Relaxed structures: amorphous Co56Fe23B21

A learned potential made each cell by melting and quenching, and DFT then relaxed it at 0 K.

A cell of the glass, with its volume free (B21Co55Fe23), relaxed in r2SCAN:
99
Lattice="9.953 0 0 0 9.953 0 0 0 9.953" pbc="T T T"
Fe 5.428 4.928 0.11
Co 0.142 5.051 0.13
Co 0.135 2.629 0.257
Co 7.714 3.907 0.312
Co 6.943 6.992 0.324
Fe 4.258 7.231 0.319
Co 9.563 7.71 0.32
Co 1.907 6.632 0.41
Fe 2.431 1.527 0.548
B 3.271 5.046 0.534
Fe 7.668 1.453 0.57
Co 4.027 9.713 0.745
B 1.803 3.77 0.771
Fe 0.061 0.314 1.023
B 8.426 5.797 1.028
Co 3.781 3.27 1.269
B 5.976 3.338 1.353
B 8.209 8.861 1.493
B 1.25 8.186 1.632
Co 6.139 8.898 1.575
Co 5.542 1.307 1.922
B 5.707 6.851 1.935
B 9.259 2.052 2.099
Co 9.4 4.132 2.195
Co 6.881 5.125 2.311
Fe 2.106 5.189 2.287
Co 4.423 5.345 2.407
Fe 0.048 6.384 2.353
Co 2.195 9.857 2.419
Co 3.869 7.764 2.531
Fe 1.376 2.617 2.586
Co 7.833 0.517 2.695
Fe 7.437 2.883 2.735
Fe 7.763 7.27 2.743
B 4.36 9.712 2.709
Co 9.643 8.771 2.873
Fe 5.158 3.249 3.25
Co 0.178 0.966 3.631
Co 1.668 7.633 3.594
Co 4.118 1.267 4.01
Co 6.045 9.36 4.011
Fe 5.775 6.642 4.131
Fe 2.996 3.486 4.201
Co 0.961 4.659 4.214
B 9.599 7.215 4.235
B 4.712 4.787 4.424
Fe 8.533 5.483 4.437
Fe 9.002 2.921 4.472
Co 3.224 6.136 4.51
Co 6.438 1.676 4.619
Co 3.773 8.715 4.641
Fe 2.124 0.41 4.833
B 1.195 2.494 4.804
Co 8.304 0.361 4.939
Co 6.669 4.12 4.912
Co 7.798 7.996 5.069
Fe 0.215 8.882 5.313
B 2.09 8.187 5.574
Co 1.042 6.434 5.679
Co 4.73 3.01 5.841
B 6.799 9.644 6.149
Co 4.886 0.602 6.226
Fe 0.194 1.25 6.24
Fe 5.35 8.046 6.177
Co 0.388 3.793 6.322
B 8.284 4.324 6.298
Co 4.827 5.401 6.309
Co 7.063 6.06 6.322
Co 2.614 4.646 6.422
Co 2.497 2.163 6.528
Co 7.804 2.291 6.556
Co 9.116 6.952 6.803
Co 3.238 7.148 6.793
Co 8.746 9.427 7.141
Fe 2.93 9.542 7.065
B 5.747 2.265 7.47
Co 1.011 8.275 7.606
Co 7.091 8.024 7.7
Fe 6.582 4.204 7.77
B 0.497 2.491 7.921
Co 6.556 0.586 8.035
Co 4.214 3.581 8.109
Co 0.978 5.878 8.07
Co 9.014 3.785 8.232
Fe 5.51 6.476 8.257
Co 1.432 0.879 8.466
Co 3.972 1.2 8.514
Co 4.714 8.805 8.49
Co 8.993 1.236 8.552
B 7.417 2.465 8.595
Co 3.332 5.637 8.582
Co 1.883 3.633 8.71
Co 8.181 5.932 8.661
B 2.738 7.626 8.653
B 9.933 9.378 8.954
Fe 7.795 9.183 9.529
Co 5.682 2.417 9.584
Co 1.956 8.997 9.847
B 5.775 0.321 9.918

A cell of the glass, with its volume free (B21Co57Fe23), relaxed in r2SCAN:
101
Lattice="10.0165 0 0 0 10.0165 0 0 0 10.0165" pbc="T T T"
Co 6.236 9.357 0.003
Co 3.216 6.904 0.346
Fe 9.268 6.875 0.282
B 7.092 1.507 0.482
Co 3.653 1.634 0.521
Co 5.501 5.602 0.459
Co 9.755 9.317 0.56
Fe 9.278 1.851 0.687
Fe 1.63 2.944 0.687
Co 3.463 4.457 0.756
Co 9.388 4.309 1.079
Fe 4.101 9.204 1.101
Fe 7.226 7.464 1.23
Co 1.303 5.721 1.268
Co 5.523 3.126 1.453
Co 1.496 0.567 1.645
Fe 7.813 10.002 1.698
Fe 7.305 4.994 1.829
Co 1.052 7.953 1.904
Co 5.642 0.904 1.965
Co 4.972 7.243 2.105
B 3.644 2.897 2.185
B 9.048 8.297 2.15
B 6.078 8.95 2.179
B 3.203 6.088 2.266
Co 7.681 2.54 2.425
Co 0.245 2.739 2.674
Co 2.289 4.229 2.788
Co 9.123 6.399 2.798
Fe 3.425 0.848 2.882
Co 4.77 4.834 2.868
B 0.383 4.817 3.004
Fe 2.996 8.336 3.036
Co 9.689 0.165 3.081
B 6.545 4.072 3.549
Fe 6.588 6.321 3.626
Co 7.712 8.479 3.716
B 2.974 2.74 3.821
Co 1.746 6.276 3.776
B 1.631 9.636 3.839
Fe 5.124 2.375 3.907
Co 7.139 0.785 3.985
Co 8.616 4.356 3.981
Fe 5.237 9.111 4.087
Co 1.446 1.529 4.223
Fe 0.116 8.071 4.201
Co 4.204 6.77 4.44
Fe 9.179 1.949 4.648
B 8.28 6.849 4.708
Fe 1.082 3.824 4.941
Co 3.478 4.473 4.888
Co 3.299 0.159 5.052
Co 7.103 2.911 5.131
Co 9.946 5.951 5.276
Co 5.772 4.971 5.41
Co 2.359 8.088 5.386
B 6.939 9.446 5.464
Co 0.442 9.854 5.655
Fe 6.357 7.438 5.784
Fe 3.105 2.324 5.885
B 5.118 3.111 5.916
Fe 5.615 1.053 6.018
Co 2.06 5.759 6.285
Co 9.071 3.655 6.445
B 0.785 7.719 6.449
Fe 8.643 8.321 6.381
Co 8.059 0.876 6.466
Fe 7.901 5.702 6.477
Co 0.748 2.002 6.694
Co 4.357 8.79 6.651
Co 4.27 6.513 6.75
B 1.992 3.788 7.013
B 3.836 0.783 7.064
Co 4.024 4.273 7.235
Fe 6.702 3.375 7.37
Co 2.067 9.903 7.361
B 9.743 0.371 7.538
B 4.68 2.316 7.459
Fe 6.444 9.253 7.556
Co 0.144 6.292 7.738
Co 2.467 7.58 7.948
Co 6.096 5.601 8.092
Co 2.773 2.32 8.331
Co 0.169 8.569 8.339
Co 8.636 2.152 8.378
Co 7.712 7.433 8.492
Fe 0.492 3.46 8.603
Co 8.541 4.821 8.608
Co 6.107 1.414 8.714
Co 2.233 5.072 8.715
Co 4.095 9.916 8.828
B 4.186 5.576 8.914
Co 4.975 7.653 8.966
Co 8.256 9.986 8.992
Co 0.875 0.993 9.153
Co 4.892 3.458 9.225
B 0.369 5.297 9.543
B 1.27 6.903 9.525
B 7.351 5.84 9.839
Co 7.215 3.497 9.912
Co 2.086 9.037 9.854

A cell of the glass, with its volume free (B21Co55Fe23), relaxed in r2SCAN:
99
Lattice="9.9558 0 0 0 9.9558 0 0 0 9.9558" pbc="T T T"
B 7.2 5.233 0.106
Co 7.869 9.123 0.286
Co 4.85 2.135 0.409
Fe 2.792 9.769 0.388
Co 5.343 9.547 0.517
Co 2.904 5.848 0.911
Fe 6.644 7.164 0.994
Co 5.246 4.938 1.063
Fe 0.32 9.452 1.074
Co 6.971 1.224 1.241
Co 1.525 1.776 1.529
Co 7.144 3.586 1.461
Co 9.199 2.142 1.613
Co 0.784 4.199 1.61
Co 8.474 5.701 1.619
Co 3.116 3.581 1.746
B 3.526 1.407 1.773
Co 0.515 6.696 1.818
Co 2.44 7.971 1.996
B 5.237 0.936 2.149
B 8.341 0.24 2.219
B 2.005 0.048 2.412
Co 4.719 7.055 2.435
Co 6.416 9.191 2.568
Fe 8.744 8.23 2.707
Co 4.008 9.498 2.709
Fe 5.1 2.9 2.79
B 4.304 4.974 2.875
B 0.768 8.691 2.917
Co 8.923 3.819 3.242
Fe 6.499 4.987 3.279
Co 2.467 5.778 3.294
Fe 0.108 0.776 3.405
B 0.521 5.255 3.353
Fe 7.426 2.092 3.561
Co 2.88 1.535 3.711
Fe 1.178 3.218 3.9
Co 6.748 7.277 3.923
B 3.332 7.615 3.852
Fe 8.673 5.931 4.043
Co 5.36 0.884 4.265
Co 0.647 7.213 4.288
Co 2.131 9.216 4.289
Co 3.408 3.96 4.522
Fe 7.604 9.825 4.554
Co 4.63 6.024 4.695
Co 4.96 8.484 4.711
B 8.579 7.811 4.761
Co 5.849 3.554 4.97
Co 9.791 9.279 5.341
Co 9.184 1.738 5.44
Fe 1.164 5.169 5.482
Fe 8.356 3.965 5.585
Co 4.058 2.128 5.69
Co 2.6 7.278 5.709
Co 1.571 1.274 5.776
Co 6.741 5.784 5.864
B 0.574 3.167 5.953
B 3.213 5.392 6.003
Co 6.872 1.761 6.128
Co 7.306 8.25 6.247
Fe 3.551 9.809 6.191
B 1.597 9.103 6.278
Fe 9.041 6.524 6.481
Co 5.783 9.9 6.655
B 6.592 3.622 6.885
Co 4.82 4.61 6.943
Fe 4.947 7.257 6.87
Fe 2.512 3.557 6.965
Co 8.564 0.214 7.292
B 2.822 1.488 7.431
Fe 0.034 4.519 7.508
Co 0.349 8.143 7.48
B 7.156 6.934 7.713
Co 0.628 2.287 7.811
Fe 4.825 2.318 7.826
Co 8.238 2.664 7.764
Fe 7.682 5.025 7.93
B 0.971 6.334 7.881
Fe 2.801 8.227 7.923
Co 2.961 5.938 7.95
B 8.253 8.274 8.174
Co 1.465 0.152 8.31
Co 4.182 0.133 8.481
Co 6.174 8.472 8.585
Co 6.675 0.966 8.754
Co 5.637 6 8.851
Co 6.306 3.617 9.096
B 9.599 8.993 9.091
Co 2.605 2.231 9.336
Co 3.864 4.214 9.265
Fe 9.099 6.534 9.267
Co 1.423 4.722 9.367
Co 9.302 1.168 9.456
Fe 1.428 7.505 9.705
B 7.727 2.383 9.805
Co 8.953 3.985 9.773
B 0.702 2.833 9.941
Co 4.176 7.572 9.851

A cell of the glass, with its volume free (B21Co57Fe23), relaxed in r2SCAN:
101
Lattice="10.0293 0 0 0 10.0293 0 0 0 10.0293" pbc="T T T"
Co 1.029 6.777 0.073
Fe 5.359 9.06 0.196
Fe 9.035 5.075 0.281
Co 6.733 4.288 0.85
Co 3.147 5.266 0.799
Fe 9.651 8.63 0.812
Co 3.285 1.426 0.867
Fe 7.481 7.513 0.873
Co 3.537 7.693 0.912
Co 5.497 6.28 0.971
Co 0.018 2.555 1.136
B 2.425 3.315 1.055
Co 1.074 0.407 1.339
B 1.668 8.423 1.429
B 7.051 9.515 1.498
Co 8.672 0.687 1.618
Co 5.427 0.802 1.742
Fe 4.448 3.487 2.047
Co 0.969 4.633 1.959
Fe 7.078 2.443 2.111
Co 9.55 6.495 2.212
Co 8.54 4.219 2.433
Co 2.012 6.744 2.404
Co 3.148 9.592 2.445
Co 5.641 8.345 2.57
Fe 2.073 2.242 2.751
Co 7.209 6.184 2.762
B 3.958 1.478 2.941
B 6.148 4.425 2.916
Co 8.274 8.535 2.874
Fe 4.285 6.153 2.978
B 0.282 3.152 3.205
Co 0.62 8.625 3.209
Co 7.163 0.456 3.416
Co 0.324 0.89 3.524
Fe 2.383 4.569 3.792
B 0.714 6.502 3.934
Co 4.968 0.247 4.117
Co 8.649 2.31 4.088
Co 5.918 2.454 4.08
Co 9.707 4.739 4.312
B 2.43 6.62 4.307
Fe 3.84 8.233 4.364
Co 5.978 6.561 4.603
Fe 8.735 7.007 4.585
Co 3.62 2.431 4.692
Co 7.299 4.411 4.677
Fe 4.815 4.453 4.732
Co 2.401 0.309 4.808
Fe 6.7 8.769 4.878
Co 9.036 9.517 5.047
Co 1.092 2.723 5.099
Fe 1.394 8.128 5.398
B 9.713 1.289 5.639
Fe 7.327 1.189 5.782
B 2.661 3.991 5.754
Fe 1.128 5.61 5.924
Co 3.538 6.216 5.898
B 7.246 7.197 6.308
Fe 4.653 0.239 6.408
Fe 9.092 3.307 6.381
Co 8.461 5.572 6.443
B 3.272 8.43 6.393
Co 6.178 3.115 6.524
Co 5.247 7.888 6.505
B 0.379 9.798 6.486
Co 6.077 5.528 6.721
Co 9.458 7.734 6.713
B 0.909 1.556 6.91
Co 2.971 1.943 6.879
Co 4.104 4.105 7.061
Co 7.475 9.014 7.203
Co 2.178 9.794 7.308
Co 1.509 3.637 7.413
Fe 8.951 0.893 7.681
B 7.688 2.504 7.702
B 4.512 6.239 7.722
Co 1.534 7.452 7.758
B 4.75 2.321 7.874
Co 6.339 1.101 8.119
Fe 0.063 5.409 8.081
B 5.605 9.233 8.116
Co 7.615 4.414 8.321
Fe 2.651 5.536 8.398
Co 3.798 8.14 8.382
Fe 6.213 7.257 8.613
Co 0.111 9.153 8.58
Co 9.616 2.936 8.694
Co 3.979 0.648 8.777
Co 8.631 7.187 8.846
Co 1.442 1.464 9.025
Co 5.257 4.779 9.065
Co 3.317 3.167 9.177
B 4.233 6.5 9.463
Co 7.745 9.554 9.539
Co 1.224 4.144 9.745
B 7.133 5.819 9.684
Co 2.247 9.273 9.705
B 9.587 0.819 9.825
Fe 7.777 2.149 9.826
Co 5.424 2.417 9.995
